Relaxed structures from a DFT study of acetic acid adsorbed on hydroxylated α-Al2O3(0001), with 15.3 bridging OH per nm²

They can include metastable forms and reference structures, such as a clean host or a free molecule. Learned potentials proposed many of the starting structures, and made any amorphous part.

A slab (Al49C2H25O86), relaxed in r2SCAN+rVV10 with the first 35 atoms held:
162
Lattice="12.5758 0 0 -6.2879 10.891 0 0 0 28" pbc="T T F"
Al 0.001 0 5
Al 8.085 1.556 5
Al 3.594 3.112 5
Al -0.897 4.668 5
Al 7.187 6.224 5
Al 2.696 7.78 5
Al -1.796 9.335 5
O 11.002 0.59 5.137
O 1.299 1.069 5.137
O 3.871 1.453 5.137
O 6.511 2.146 5.137
O 9.383 2.625 5.137
O -0.621 3.009 5.137
O 2.019 3.702 5.137
O 4.892 4.181 5.137
O 7.464 4.565 5.137
O -2.472 5.258 5.137
O 0.401 5.737 5.137
O 2.972 6.121 5.137
O 5.612 6.814 5.137
O -4.091 7.293 5.137
O -1.519 7.677 5.137
O 1.121 8.369 5.137
O 3.994 8.848 5.137
O 6.565 9.233 5.137
O -3.37 9.925 5.137
O -0.498 10.404 5.137
O 2.074 10.789 5.137
Al 5.391 1.038 6.002
Al 0.899 2.594 6.002
Al 8.984 4.149 6.002
Al 4.492 5.705 6.002
Al 0.001 7.261 6.002
Al -4.49 8.817 6.002
Al 3.594 10.373 6.002
Al 2.694 0.52 6.28
Al 10.78 2.075 6.28
Al 6.289 3.631 6.282
Al 1.798 5.186 6.281
Al -2.694 6.742 6.281
Al 5.391 8.298 6.282
Al 0.9 9.854 6.28
O 4.275 0.066 7.28
O 6.788 0.559 7.279
O 9.597 0.933 7.278
O -0.217 1.622 7.277
O 2.299 2.115 7.277
O 5.105 2.488 7.282
O 7.868 3.177 7.281
O 10.381 3.671 7.278
O 0.614 4.045 7.277
O 3.379 4.733 7.28
O 5.891 5.226 7.28
O 8.699 5.601 7.279
O -1.114 6.289 7.28
O 1.4 6.783 7.279
O 4.209 7.156 7.279
O 6.971 7.845 7.282
O -3.092 8.339 7.279
O -0.282 8.713 7.277
O 2.479 9.4 7.28
O 4.993 9.893 7.277
O -4.774 10.267 7.279
Al -1.794 9.335 8.139
Al 0 0 8.15
Al 8.086 1.554 8.152
Al 3.592 3.112 8.156
Al -0.898 4.666 8.151
Al 7.188 6.222 8.153
Al 2.699 7.777 8.152
Al 5.386 1.04 8.61
Al 0.895 2.597 8.61
Al 8.98 4.15 8.612
Al 4.491 5.703 8.614
Al 0.002 7.258 8.61
Al -4.494 8.819 8.614
Al 3.591 10.372 8.611
O 8.36 0.12 9.463
O 11.184 0.475 9.464
O 1.105 0.962 9.452
O 3.867 1.667 9.472
O 6.694 2.033 9.469
O 9.196 2.519 9.465
O -0.624 3.234 9.46
O 2.206 3.592 9.461
O 4.706 4.072 9.47
O 7.463 4.79 9.466
O -2.289 5.146 9.469
O 0.214 5.631 9.466
O 2.972 6.343 9.465
O 5.797 6.701 9.471
O 8.301 7.19 9.469
O -1.522 7.898 9.457
O 1.306 8.257 9.467
O 3.808 8.743 9.467
O 6.565 9.455 9.467
O -3.185 9.819 9.477
O -0.683 10.298 9.466
Al 2.67 0.524 10.387
Al 10.782 2.071 10.384
Al 6.29 3.629 10.39
Al 1.799 5.182 10.387
Al -2.694 6.739 10.391
Al 5.392 8.297 10.392
Al 0.908 9.852 10.388
Al 12.555 0.017 10.723
Al 8.065 1.577 10.724
Al 3.57 3.124 10.735
Al -0.921 4.686 10.723
Al 7.164 6.246 10.726
Al 2.675 7.796 10.723
Al -1.802 9.336 10.691
O 6.935 0.444 11.608
H 4.854 0.632 11.604
O 9.604 1.097 11.565
O -0.426 1.544 11.616
O 2.433 1.997 11.573
H 0.328 2.158 11.635
O 5.117 2.645 11.568
O 7.664 3.097 11.629
O -2.047 3.555 11.608
O 0.621 4.212 11.565
O 3.17 4.65 11.631
O 6.04 5.109 11.612
O 8.707 5.776 11.573
O -1.322 6.21 11.626
O 1.548 6.666 11.609
H -0.565 6.82 11.648
O 4.215 7.321 11.57
O 6.764 7.767 11.632
O -2.932 8.239 11.611
O -0.272 8.877 11.56
O 2.274 9.32 11.628
O 5.141 9.779 11.611
O -4.768 10.461 11.591
O -2.173 10.881 11.628
H 8.42 3.708 11.652
H 3.923 5.264 11.654
H 7.511 8.389 11.665
H 3.029 9.933 11.651
H 7.315 0.159 12.442
H -1.652 3.266 12.435
H 6.431 4.823 12.441
H 1.937 6.379 12.438
H -2.551 7.966 12.449
H 5.539 9.509 12.443
H 9.782 1.343 12.473
H 2.552 1.762 12.501
H 5.273 2.886 12.481
H 0.793 4.447 12.476
H 8.877 6.03 12.479
H 4.383 7.583 12.475
H -0.099 9.084 12.478
H -4.667 10.822 12.483
H -2.31 10.525 13.037
O -2.3 10.23 14.044
O 2.223 0.71 14.167
C -3.265 10.835 14.695
C -3.307 10.499 16.156
H -3.438 9.423 16.279
H 2.171 0.141 16.643
H -2.353 10.758 16.619

A slab (Al49C2H25O86), relaxed in r2SCAN+rVV10 with the first 35 atoms held:
162
Lattice="12.5758 0 0 -6.2879 10.891 0 0 0 28" pbc="T T F"
Al 0.001 0 5
Al 8.085 1.556 5
Al 3.594 3.112 5
Al -0.897 4.668 5
Al 7.187 6.224 5
Al 2.696 7.78 5
Al -1.796 9.335 5
O 11.002 0.59 5.137
O 1.299 1.069 5.137
O 3.871 1.453 5.137
O 6.511 2.146 5.137
O 9.383 2.625 5.137
O -0.621 3.009 5.137
O 2.019 3.702 5.137
O 4.892 4.181 5.137
O 7.464 4.565 5.137
O -2.472 5.258 5.137
O 0.401 5.737 5.137
O 2.972 6.121 5.137
O 5.612 6.814 5.137
O -4.091 7.293 5.137
O -1.519 7.677 5.137
O 1.121 8.369 5.137
O 3.994 8.848 5.137
O 6.565 9.233 5.137
O -3.37 9.925 5.137
O -0.498 10.404 5.137
O 2.074 10.789 5.137
Al 5.391 1.038 6.002
Al 0.899 2.594 6.002
Al 8.984 4.149 6.002
Al 4.492 5.705 6.002
Al 0.001 7.261 6.002
Al -4.49 8.817 6.002
Al 3.594 10.373 6.002
Al 2.695 0.52 6.281
Al 10.78 2.074 6.28
Al 6.288 3.631 6.283
Al 1.798 5.186 6.281
Al -2.694 6.742 6.281
Al 5.391 8.298 6.282
Al 0.899 9.856 6.28
O 4.274 0.067 7.28
O 6.787 0.56 7.278
O 9.598 0.933 7.277
O -0.216 1.62 7.277
O 2.299 2.116 7.277
O 5.104 2.49 7.282
O 7.869 3.177 7.281
O 10.381 3.67 7.276
O 0.614 4.046 7.278
O 3.377 4.736 7.283
O 5.89 5.227 7.28
O 8.7 5.601 7.28
O -1.114 6.288 7.279
O 1.399 6.782 7.281
O 4.207 7.155 7.281
O 6.972 7.843 7.282
O -3.089 8.338 7.281
O -0.284 8.711 7.279
O 2.478 9.401 7.279
O 4.994 9.893 7.275
O -4.771 10.265 7.279
Al -0.9 4.665 8.146
Al 2.696 7.781 8.147
Al -1.794 9.339 8.147
Al -6.284 10.887 8.148
Al 8.085 1.554 8.155
Al 3.593 3.112 8.158
Al 7.188 6.222 8.153
Al 5.387 1.044 8.614
Al 0.898 2.59 8.609
Al 8.976 4.147 8.612
Al 4.488 5.706 8.615
Al 0.001 7.261 8.607
Al -4.486 8.816 8.616
Al 3.592 10.375 8.608
O 8.363 0.129 9.456
O 11.19 0.469 9.461
O 1.113 0.956 9.452
O 3.868 1.673 9.473
O 6.695 2.041 9.467
O 9.199 2.519 9.466
O -0.626 3.224 9.457
O 2.202 3.594 9.459
O 4.699 4.078 9.473
O 7.461 4.791 9.466
O -2.292 5.138 9.468
O 0.207 5.631 9.47
O 2.963 6.349 9.473
O 5.796 6.702 9.471
O 8.304 7.187 9.472
O -1.516 7.883 9.465
O 1.302 8.264 9.472
O 3.815 8.742 9.457
O 6.571 9.45 9.465
O -3.177 9.808 9.48
O -0.685 10.299 9.461
Al 2.688 0.517 10.392
Al 10.782 2.053 10.384
Al 6.286 3.633 10.394
Al 1.789 5.185 10.374
Al -2.691 6.732 10.395
Al 5.397 8.296 10.39
Al 0.908 9.884 10.393
Al 12.568 0.01 10.719
Al 8.069 1.588 10.733
Al 3.562 3.134 10.74
Al -0.937 4.647 10.714
Al 7.167 6.245 10.726
Al 2.687 7.819 10.709
Al -1.775 9.318 10.707
O 6.919 0.478 11.579
H 4.876 0.599 11.61
O 9.608 1.084 11.559
O -0.418 1.534 11.613
O 2.432 1.999 11.576
H 0.344 2.138 11.626
O 5.108 2.667 11.571
O 7.664 3.109 11.63
O 10.523 3.526 11.608
O 0.621 4.224 11.553
O 3.144 4.676 11.626
O 6.036 5.119 11.61
O 8.709 5.771 11.575
O -1.335 6.155 11.645
O 1.494 6.728 11.618
O 4.205 7.321 11.573
O 6.767 7.765 11.632
O -2.904 8.22 11.618
O -0.246 9.004 11.627
O 2.291 9.338 11.605
O 5.149 9.775 11.607
H 3.037 9.96 11.64
O -4.759 10.454 11.591
O -2.17 10.871 11.624
H 8.413 3.727 11.654
H 3.902 5.286 11.653
H -0.5 6.636 11.659
H 7.509 8.393 11.666
H 0.183 8.19 11.901
H 7.156 0.115 12.436
H -1.667 3.244 12.44
H 6.415 4.832 12.444
H 5.542 9.509 12.441
H 9.783 1.305 12.473
H 2.558 1.755 12.501
H 5.274 2.879 12.489
H 0.819 4.369 12.477
H 8.872 6.037 12.479
H 1.873 6.43 12.45
H 4.366 7.602 12.473
H -2.527 7.977 12.468
H -4.664 10.826 12.479
H -2.331 10.486 13.059
O 2.2 0.74 14.141
O -2.379 10.184 14.054
C -3.345 10.811 14.677
C -3.493 10.414 16.116
H -4.005 9.449 16.154
H 2.199 0.258 16.648
H -2.518 10.284 16.583

A slab (Al49C2H25O86), relaxed in r2SCAN+rVV10 with the first 35 atoms held:
162
Lattice="12.5758 0 0 -6.2879 10.891 0 0 0 28" pbc="T T F"
Al 0.001 0 5
Al 8.085 1.556 5
Al 3.594 3.112 5
Al -0.897 4.668 5
Al 7.187 6.224 5
Al 2.696 7.78 5
Al -1.796 9.335 5
O 11.002 0.59 5.137
O 1.299 1.069 5.137
O 3.871 1.453 5.137
O 6.511 2.146 5.137
O 9.383 2.625 5.137
O -0.621 3.009 5.137
O 2.019 3.702 5.137
O 4.892 4.181 5.137
O 7.464 4.565 5.137
O -2.472 5.258 5.137
O 0.401 5.737 5.137
O 2.972 6.121 5.137
O 5.612 6.814 5.137
O -4.091 7.293 5.137
O -1.519 7.677 5.137
O 1.121 8.369 5.137
O 3.994 8.848 5.137
O 6.565 9.233 5.137
O -3.37 9.925 5.137
O -0.498 10.404 5.137
O 2.074 10.789 5.137
Al 5.391 1.038 6.002
Al 0.899 2.594 6.002
Al 8.984 4.149 6.002
Al 4.492 5.705 6.002
Al 0.001 7.261 6.002
Al -4.49 8.817 6.002
Al 3.594 10.373 6.002
Al 2.695 0.52 6.281
Al 10.78 2.075 6.281
Al 6.289 3.631 6.282
Al 1.797 5.186 6.282
Al -2.694 6.742 6.281
Al 5.39 8.298 6.28
Al 0.899 9.854 6.28
O 4.274 0.066 7.281
O 6.789 0.561 7.277
O 9.597 0.934 7.276
O -0.214 1.621 7.279
O 2.298 2.115 7.28
O 5.106 2.49 7.28
O 7.869 3.179 7.281
O 10.382 3.671 7.279
O 0.616 4.045 7.279
O 3.377 4.733 7.283
O 5.89 5.227 7.281
O 8.699 5.601 7.28
O -1.114 6.289 7.281
O 1.4 6.782 7.279
O 4.208 7.155 7.28
O 6.969 7.842 7.28
O -3.094 8.338 7.279
O -0.284 8.712 7.277
O 2.478 9.401 7.279
O 4.991 9.893 7.274
O -4.775 10.267 7.277
Al 2.697 7.778 8.15
Al -1.796 9.334 8.147
Al -6.288 10.888 8.145
Al 8.087 1.556 8.15
Al 3.594 3.112 8.156
Al -0.896 4.665 8.153
Al 7.187 6.222 8.152
Al 5.389 1.041 8.61
Al 0.897 2.591 8.614
Al 8.982 4.151 8.613
Al 4.489 5.706 8.616
Al -0.003 7.26 8.611
Al -4.498 8.815 8.608
Al 3.591 10.374 8.609
O 8.363 0.123 9.46
O 11.187 0.482 9.454
O 1.115 0.957 9.469
O 3.87 1.679 9.462
O 6.696 2.035 9.468
O 9.199 2.522 9.467
O -0.622 3.233 9.463
O 2.203 3.588 9.472
O 4.704 4.077 9.472
O 7.461 4.788 9.466
O -2.289 5.149 9.471
O 0.213 5.633 9.468
O 2.972 6.343 9.471
O 5.793 6.704 9.481
O 8.294 7.186 9.467
O -1.521 7.903 9.462
O 1.303 8.257 9.464
O 3.802 8.742 9.462
O 6.554 9.448 9.454
O -3.192 9.812 9.471
O -0.678 10.299 9.458
Al 2.706 0.523 10.388
Al 10.788 2.071 10.386
Al 6.286 3.627 10.389
Al 1.796 5.182 10.392
Al -2.696 6.752 10.39
Al 5.374 8.301 10.396
Al 0.908 9.857 10.383
Al 12.549 0.006 10.706
Al 8.068 1.578 10.722
Al 3.564 3.124 10.735
Al -0.923 4.692 10.726
Al 7.171 6.237 10.722
Al 2.663 7.796 10.719
Al -1.795 9.364 10.713
O 6.944 0.445 11.607
H 4.825 0.614 11.643
O 9.61 1.101 11.563
O -0.41 1.524 11.621
O 2.427 1.979 11.596
O 5.111 2.654 11.568
O 7.664 3.098 11.63
O -2.037 3.55 11.615
H 8.42 3.709 11.648
O 0.617 4.212 11.569
O 3.163 4.646 11.638
O 6.049 5.108 11.625
O 8.712 5.772 11.571
O -1.328 6.218 11.629
O 1.541 6.665 11.61
O 4.191 7.343 11.61
O 6.795 7.786 11.569
O -2.944 8.255 11.597
O -0.265 8.88 11.565
O 2.276 9.325 11.621
H -4.588 9.465 11.555
O 5.134 9.781 11.588
H 3.036 9.932 11.634
O -4.765 10.426 11.607
O -2.206 10.88 11.609
H 0.347 2.133 11.65
H 3.917 5.258 11.678
H -0.574 6.83 11.657
H 7.338 0.159 12.434
H -1.633 3.261 12.436
H 6.455 4.789 12.434
H 1.938 6.386 12.438
H 9.784 1.342 12.472
H 2.728 1.673 12.455
H 5.273 2.885 12.482
H 0.792 4.458 12.477
H 8.913 6.002 12.477
H 4.26 7.722 12.488
H 6.62 7.871 12.511
H -2.595 8.001 12.454
H -0.103 9.144 12.47
H 5.45 9.61 12.488
H -4.794 10.611 13.049
O 6.242 9.092 14.093
O -4.791 10.726 14.095
C -5.613 9.899 14.681
C -5.595 10.005 16.179
H 0.594 0.157 16.48
H -4.628 9.657 16.548
H 6.188 9.403 16.611

A slab (Al49C2H25O86), relaxed in r2SCAN+rVV10 with the first 35 atoms held:
162
Lattice="12.5758 0 0 -6.2879 10.891 0 0 0 28" pbc="T T F"
Al 0.001 0 5
Al 8.085 1.556 5
Al 3.594 3.112 5
Al -0.897 4.668 5
Al 7.187 6.224 5
Al 2.696 7.78 5
Al -1.796 9.335 5
O 11.002 0.59 5.137
O 1.299 1.069 5.137
O 3.871 1.453 5.137
O 6.511 2.146 5.137
O 9.383 2.625 5.137
O -0.621 3.009 5.137
O 2.019 3.702 5.137
O 4.892 4.181 5.137
O 7.464 4.565 5.137
O -2.472 5.258 5.137
O 0.401 5.737 5.137
O 2.972 6.121 5.137
O 5.612 6.814 5.137
O -4.091 7.293 5.137
O -1.519 7.677 5.137
O 1.121 8.369 5.137
O 3.994 8.848 5.137
O 6.565 9.233 5.137
O -3.37 9.925 5.137
O -0.498 10.404 5.137
O 2.074 10.789 5.137
Al 5.391 1.038 6.002
Al 0.899 2.594 6.002
Al 8.984 4.149 6.002
Al 4.492 5.705 6.002
Al 0.001 7.261 6.002
Al -4.49 8.817 6.002
Al 3.594 10.373 6.002
Al 2.695 0.52 6.279
Al 10.78 2.075 6.281
Al 6.289 3.631 6.282
Al 1.797 5.187 6.281
Al -2.694 6.742 6.281
Al 5.39 8.298 6.282
Al 0.9 9.854 6.28
O 4.275 0.066 7.279
O 6.788 0.559 7.279
O 9.597 0.932 7.28
O -0.216 1.621 7.28
O 2.298 2.115 7.279
O 5.106 2.488 7.281
O 7.868 3.177 7.282
O 10.382 3.67 7.278
O 0.615 4.044 7.278
O 3.378 4.733 7.28
O 5.891 5.227 7.28
O 8.699 5.601 7.279
O -1.114 6.288 7.278
O 1.4 6.783 7.278
O 4.208 7.156 7.28
O 6.971 7.845 7.282
O -3.093 8.34 7.277
O -0.282 8.712 7.276
O 2.479 9.401 7.281
O 4.992 9.894 7.277
O -4.774 10.268 7.28
Al -1.793 9.334 8.139
Al 6.287 10.889 8.149
Al 8.086 1.554 8.154
Al 3.594 3.112 8.151
Al -0.898 4.667 8.151
Al 7.189 6.222 8.153
Al 2.697 7.778 8.153
Al 5.39 1.037 8.609
Al 0.895 2.598 8.61
Al 8.981 4.149 8.613
Al 4.49 5.707 8.613
Al 0.001 7.259 8.611
Al -4.493 8.817 8.613
Al 3.588 10.373 8.614
O -1.529 7.894 9.448
O 8.357 0.119 9.468
O 11.185 0.477 9.468
O 1.109 0.965 9.461
O 3.869 1.672 9.469
O 6.693 2.033 9.47
O 9.196 2.518 9.467
O -0.623 3.232 9.463
O 2.205 3.591 9.466
O 4.707 4.074 9.467
O 7.464 4.789 9.466
O -2.29 5.145 9.467
O 0.215 5.63 9.463
O 2.972 6.343 9.465
O 5.798 6.701 9.47
O 8.3 7.19 9.47
O 1.306 8.257 9.467
O 3.809 8.743 9.466
O 6.565 9.457 9.465
O -3.186 9.819 9.472
O -0.685 10.296 9.463
Al 2.682 0.525 10.373
Al 10.779 2.073 10.388
Al 6.294 3.629 10.389
Al 1.798 5.186 10.391
Al -2.694 6.738 10.399
Al 5.392 8.297 10.389
Al 0.901 9.847 10.406
Al 12.554 0.019 10.721
Al 8.063 1.572 10.727
Al 3.576 3.136 10.723
Al -0.92 4.688 10.72
Al 7.165 6.244 10.727
Al 2.674 7.8 10.724
Al -1.803 9.326 10.69
O 6.926 0.447 11.608
H 4.88 0.61 11.599
O 9.605 1.097 11.568
O -0.422 1.542 11.625
O 2.441 2.002 11.588
H 0.325 2.165 11.639
O 5.114 2.649 11.569
O 7.663 3.096 11.629
O -2.048 3.555 11.605
O 0.619 4.212 11.572
O 3.17 4.65 11.632
O 6.041 5.109 11.612
O 8.705 5.774 11.577
O -1.322 6.207 11.62
O 1.546 6.667 11.604
O 4.216 7.323 11.569
O 6.766 7.767 11.631
O -2.93 8.236 11.616
O -0.277 8.88 11.553
O 2.279 9.322 11.628
O 5.147 9.779 11.613
H 3.03 9.938 11.649
O -4.76 10.45 11.573
O -2.17 10.886 11.612
H 8.418 3.708 11.654
H 3.919 5.27 11.658
H -0.575 6.829 11.658
H 7.524 8.376 11.652
H -1.665 3.279 12.441
H 6.438 4.825 12.438
H 5.539 9.492 12.441
H 7.272 0.145 12.452
H 9.773 1.342 12.477
H 2.687 1.81 12.495
H 5.28 2.906 12.476
H 0.77 4.495 12.474
H 8.881 6.053 12.476
H 1.914 6.405 12.45
H 4.377 7.582 12.476
H -2.519 8.012 12.459
H -0.242 9.037 12.5
H -4.649 10.691 12.495
H -2.572 10.735 12.984
O -2.973 10.726 13.958
O -1.564 9.003 14.226
C -2.425 9.75 14.662
H -3.998 9.235 15.989
C -2.985 9.639 16.051
H -3.059 10.623 16.512
H -2.371 8.975 16.651

A slab (Al49C2H25O86), relaxed in r2SCAN+rVV10 with the first 35 atoms held:
162
Lattice="12.5758 0 0 -6.2879 10.891 0 0 0 28" pbc="T T F"
Al 0.001 0 5
Al 8.085 1.556 5
Al 3.594 3.112 5
Al -0.897 4.668 5
Al 7.187 6.224 5
Al 2.696 7.78 5
Al -1.796 9.335 5
O 11.002 0.59 5.137
O 1.299 1.069 5.137
O 3.871 1.453 5.137
O 6.511 2.146 5.137
O 9.383 2.625 5.137
O -0.621 3.009 5.137
O 2.019 3.702 5.137
O 4.892 4.181 5.137
O 7.464 4.565 5.137
O -2.472 5.258 5.137
O 0.401 5.737 5.137
O 2.972 6.121 5.137
O 5.612 6.814 5.137
O -4.091 7.293 5.137
O -1.519 7.677 5.137
O 1.121 8.369 5.137
O 3.994 8.848 5.137
O 6.565 9.233 5.137
O -3.37 9.925 5.137
O -0.498 10.404 5.137
O 2.074 10.789 5.137
Al 5.391 1.038 6.002
Al 0.899 2.594 6.002
Al 8.984 4.149 6.002
Al 4.492 5.705 6.002
Al 0.001 7.261 6.002
Al -4.49 8.817 6.002
Al 3.594 10.373 6.002
Al 2.695 0.52 6.282
Al 10.781 2.075 6.281
Al 6.288 3.631 6.281
Al 1.798 5.186 6.282
Al -2.694 6.743 6.28
Al 5.39 8.299 6.281
Al 0.899 9.855 6.28
O 4.275 0.066 7.28
O 6.79 0.561 7.277
O 9.598 0.934 7.277
O -0.216 1.622 7.279
O 2.298 2.115 7.279
O 5.107 2.49 7.28
O 7.869 3.179 7.281
O 10.382 3.672 7.279
O 0.616 4.045 7.279
O 3.377 4.732 7.283
O 5.89 5.226 7.28
O 8.7 5.601 7.28
O -1.114 6.288 7.281
O 1.4 6.782 7.278
O 4.208 7.155 7.279
O 6.969 7.842 7.279
O -3.094 8.337 7.279
O -0.284 8.712 7.277
O 2.478 9.401 7.278
O 4.992 9.894 7.277
O -4.776 10.266 7.28
Al 8.088 1.555 8.148
Al 7.186 6.223 8.147
Al 2.697 7.779 8.147
Al -1.796 9.334 8.147
Al 0 0 8.155
Al 3.594 3.109 8.157
Al -0.894 4.666 8.152
Al 5.386 1.041 8.611
Al 0.897 2.59 8.614
Al 8.984 4.151 8.611
Al 4.487 5.704 8.613
Al -0.003 7.261 8.609
Al -4.496 8.819 8.613
Al 3.596 10.374 8.609
O 8.366 0.123 9.461
O 11.189 0.477 9.463
O 1.111 0.961 9.465
O 3.869 1.677 9.465
O 6.697 2.035 9.468
O 9.201 2.522 9.466
O -0.622 3.234 9.464
O 2.203 3.588 9.472
O 4.705 4.077 9.472
O 7.463 4.789 9.465
O -2.29 5.151 9.471
O 0.214 5.633 9.467
O 2.971 6.342 9.47
O 5.79 6.7 9.478
O 8.291 7.19 9.472
O -1.518 7.902 9.462
O 1.303 8.257 9.463
O 3.801 8.738 9.459
O 6.554 9.441 9.458
O -3.183 9.812 9.468
O -0.675 10.3 9.457
Al 2.694 0.514 10.406
Al 10.792 2.066 10.384
Al 6.286 3.628 10.384
Al 1.796 5.181 10.389
Al -2.693 6.755 10.389
Al 5.375 8.3 10.386
Al 0.908 9.856 10.38
Al -0.001 0 10.73
Al 8.068 1.579 10.717
Al 3.567 3.122 10.734
Al -0.924 4.692 10.722
Al 7.175 6.237 10.712
Al 2.663 7.795 10.714
Al -1.796 9.368 10.713
O 6.947 0.446 11.607
H 4.844 0.614 11.631
O 9.605 1.105 11.575
O -0.414 1.532 11.625
O 2.431 1.992 11.601
H 0.35 2.133 11.648
O 5.117 2.658 11.568
O 7.669 3.1 11.629
O -2.037 3.551 11.617
H 8.427 3.709 11.642
O 0.616 4.215 11.571
O 3.166 4.648 11.636
O 6.059 5.109 11.631
O 8.714 5.772 11.571
O -1.325 6.217 11.63
O 1.542 6.665 11.611
O 4.188 7.346 11.615
O 6.783 7.771 11.6
O -2.936 8.253 11.603
O -0.263 8.88 11.564
O 2.278 9.325 11.62
O 5.126 9.78 11.578
H 3.036 9.934 11.627
O -4.751 10.47 11.604
O -2.192 10.886 11.614
H 3.917 5.263 11.674
H -0.57 6.829 11.654
H -4.56 9.518 11.651
H 7.353 0.154 12.426
H 2.743 1.634 12.435
H -1.609 3.259 12.426
H 6.495 4.766 12.415
H 1.952 6.382 12.431
H -2.56 7.99 12.446
H 9.744 1.418 12.468
H 5.274 2.902 12.479
H 0.787 4.484 12.473
H 8.907 6.035 12.47
H 4.229 7.737 12.491
H 6.434 7.661 12.487
H -0.103 9.155 12.466
H 5.352 9.566 12.49
H -5.142 10.844 13.671
H 12.156 0.464 14.227
O 5.727 8.704 14.193
C -5.804 10.839 14.55
C 6.461 9.421 14.851
H 0.956 0.449 15.389
O 7.101 8.945 15.932
H 6.852 8.012 16.013
